Relaxed point defects in Re7W (Fm-3m)

Each is one defect in a periodic cell, named by the atoms that it adds and removes. Nearby atoms may have rearranged, and its site needn't be the most stable one. Unless it was free, the lattice is the bulk crystal's, which may come from another functional.

Cu in place of one W atom (CuRe42W5), relaxed in r2SCAN:
48
Lattice="7.8125 3.9062 -3.9062 3.9062 -7.8125 -3.9062 -7.8125 3.9062 -3.9062" pbc="T T T"
Re 3.911 0.003 -11.709
Re 3.906 -1.945 -9.758
Re 1.953 0 -9.766
Re 5.865 -0.003 -9.761
Re 3.9 1.959 -9.764
Re 3.902 -3.897 -7.809
Re -1.953 -1.953 -7.812
Re 5.859 -1.953 -7.812
Re 9.771 -1.957 -7.809
Re 1.947 -1.949 -7.816
Re -0.004 -0.003 -7.822
W 3.906 0.012 -7.801
Re 7.817 -0.01 -7.815
Re 1.944 1.95 -7.814
W 0 3.906 -7.812
Re 3.889 3.904 -7.81
Re 1.953 -3.906 -5.859
Re 5.853 -3.903 -5.864
Re 3.913 -1.951 -5.853
Re 7.812 -1.961 -5.867
Re 5.869 -0.001 -5.862
Re -3.906 1.953 -5.859
Re 3.906 1.953 -5.859
Re -1.951 3.912 -5.852
Re 1.944 3.907 -5.856
Re -3.9 5.853 -5.861
Re 3.9 5.858 -5.865
Re 0 -1.935 -5.842
Re -1.938 0 -5.841
Re 1.927 0 -5.834
Re -0.001 1.927 -5.833
W 3.906 -3.905 -3.905
Re 5.861 -1.96 -3.912
Re -1.927 -1.928 -3.906
Re 1.938 -1.935 -3.907
Cu 0 0 -3.906
Re 3.923 0.002 -3.909
Re -1.938 1.935 -3.906
Re 1.927 1.928 -3.907
Re -5.861 1.96 -3.901
Re 5.869 1.956 -3.905
W -3.906 3.905 -3.907
W 3.906 3.895 -3.918
Re 1.951 -3.912 -1.96
Re 0.001 -1.927 -1.979
Re -1.927 0 -1.978
Re 1.938 0 -1.971
Re 0 1.935 -1.971

Cu in place of one Re atom (CuRe41W6), relaxed in r2SCAN:
48
Lattice="7.8125 3.9062 -3.9062 3.9062 -7.8125 -3.9062 -7.8125 3.9062 -3.9062" pbc="T T T"
Re 0 -1.94 -9.752
Re 3.906 -1.944 -9.765
Re 1.953 0.006 -9.773
Re 1.947 3.907 -9.76
Re -1.953 -1.96 -7.806
Re 1.957 -1.955 -7.811
Re 5.858 -1.958 -7.813
Re 9.759 -1.959 -7.813
Re 0 0 -7.812
W 3.908 0.009 -7.821
Re 1.953 1.96 -7.819
W -0.011 3.91 -7.809
Re 3.906 -5.859 -5.85
Re -1.947 -3.907 -5.865
Re 1.954 -3.907 -5.864
Re 5.856 -3.905 -5.861
Cu -3.906 -1.953 -5.859
Re 0.007 -1.951 -5.861
Re 3.906 -1.953 -5.859
Re 7.806 -1.955 -5.858
Re -1.953 -0.006 -5.852
Re 1.957 -0.002 -5.858
Re 5.858 0 -5.854
Re -3.906 1.944 -5.86
Re 0 1.94 -5.873
Re 3.906 1.953 -5.868
Re -1.953 3.906 -5.859
Re 1.951 3.909 -5.854
Re 0 -3.906 -3.906
W 3.904 -3.915 -3.897
Re 5.856 -1.952 -3.908
Re -1.947 -1.947 -3.906
Re 1.954 -1.948 -3.906
Re -3.906 0.005 -3.901
W 0.011 0.003 -3.903
Re 3.906 0.004 -3.902
Re 5.857 1.948 -3.909
Re -5.859 1.953 -3.906
Re -1.951 1.958 -3.903
Re 1.953 1.953 -3.906
W -3.895 3.903 -3.91
Re 0 3.902 -3.911
W 3.895 3.903 -3.91
Re 0 -1.953 -1.953
Re -1.953 0 -1.953
Re 1.955 -0.003 -1.958
Re -3.906 1.953 -1.953
Re 0 -0.005 -0.005
